Relaxed surfaces of SmVO4 (I41/amd)

Miller indices refer to the conventional cell with roughly a = 7.3 Å, c = 6.4 Å. A slab's termination, or an adsorbate's site, needn't be the most stable one. Unless it was free, the lattice is the bulk crystal's, which may come from another functional.

A (100) slab (24 O, 6 Sm and 6 V atoms), relaxed in r2SCAN:
36
Lattice="6.3696 0 0 0 7.2702 0 0 0 25.3625" pbc="T T F"
O 0.343 1.818 7.791
O 6.027 5.453 7.791
O 4.441 0.506 8.939
O 4.441 3.129 8.939
O 1.929 4.141 8.939
O 1.929 6.764 8.939
V 5.574 1.818 8.996
V 0.795 5.453 8.996
Sm 2.344 1.818 9.112
Sm 4.025 5.453 9.112
O 0.262 1.818 10.376
O 6.108 5.453 10.376
O 2.874 1.818 11.366
O 3.496 5.453 11.366
O 5.049 0.499 12.681
Sm 0.769 1.818 12.681
V 3.969 1.818 12.681
O 5.049 3.136 12.681
O 1.321 4.135 12.681
V 2.4 5.453 12.681
Sm 5.601 5.453 12.681
O 1.321 6.771 12.681
O 2.874 1.818 13.997
O 3.496 5.453 13.997
O 0.262 1.818 14.987
O 6.108 5.453 14.987
Sm 2.344 1.818 16.25
Sm 4.025 5.453 16.25
O 4.441 0.506 16.423
V 5.574 1.818 16.366
O 4.441 3.129 16.423
O 1.929 4.141 16.423
V 0.795 5.453 16.366
O 1.929 6.764 16.423
O 0.343 1.818 17.571
O 6.027 5.453 17.571

A (310) slab (40 O, 10 Sm and 10 V atoms), relaxed in r2SCAN:
60
Lattice="6.3696 0 0 -3.1848 11.4952 0 0 0 28.3029" pbc="T T F"
O 3.652 7.205 7.77
O 1.212 8.552 8.467
O 2.893 3.578 8.942
V 2.427 7.465 8.903
Sm -0.761 7.377 9.088
O 1.357 6.127 9.292
O -1.198 5.201 9.613
O 3.531 0.136 10.105
V 4.013 3.981 10.087
Sm 0.884 4.025 10.193
O 3.485 7.937 10.224
O 5.137 2.721 10.454
O 1.268 1.765 10.745
V 2.393 0.546 11.239
O -0.293 8.168 11.193
Sm 5.535 0.596 11.348
O 2.959 4.413 11.391
O -1.937 10.79 11.609
O 1.866 9.869 12.039
O 0.333 4.748 12.323
V 0.798 8.606 12.444
Sm 3.974 8.629 12.399
O 3.443 1.01 12.537
O 1.897 7.367 12.866
O 4.524 6.41 13.151
O -0.317 1.319 13.478
V -0.772 5.161 13.569
Sm 2.429 5.175 13.574
O -0.293 9.027 13.681
O 4.513 3.916 13.989
O 1.857 2.981 14.314
O 3.478 9.365 14.622
V 0.772 1.736 14.734
Sm 3.94 1.722 14.729
O 0.317 5.579 14.825
O 1.845 0.487 15.152
O 1.288 11.025 15.437
O 2.926 5.887 15.766
Sm -0.789 9.763 15.904
V 2.387 9.786 15.859
O -0.333 2.149 15.98
O 1.319 8.524 16.264
O -1.248 7.602 16.694
O 3.411 2.484 16.912
Sm 0.835 6.301 16.954
V 3.976 6.351 17.064
O 3.478 10.224 17.11
O -1.268 5.132 17.558
O 1.233 4.176 17.849
Sm 5.485 2.872 18.11
O -0.3 10.455 18.079
V 2.356 2.916 18.216
O 2.839 6.761 18.198
O 1.198 1.696 18.69
O 5.013 0.77 19.011
Sm -2.424 11.015 19.215
O 3.476 3.319 19.36
V 0.758 10.927 19.4
O 1.973 9.84 19.835
O -0.468 11.187 20.533
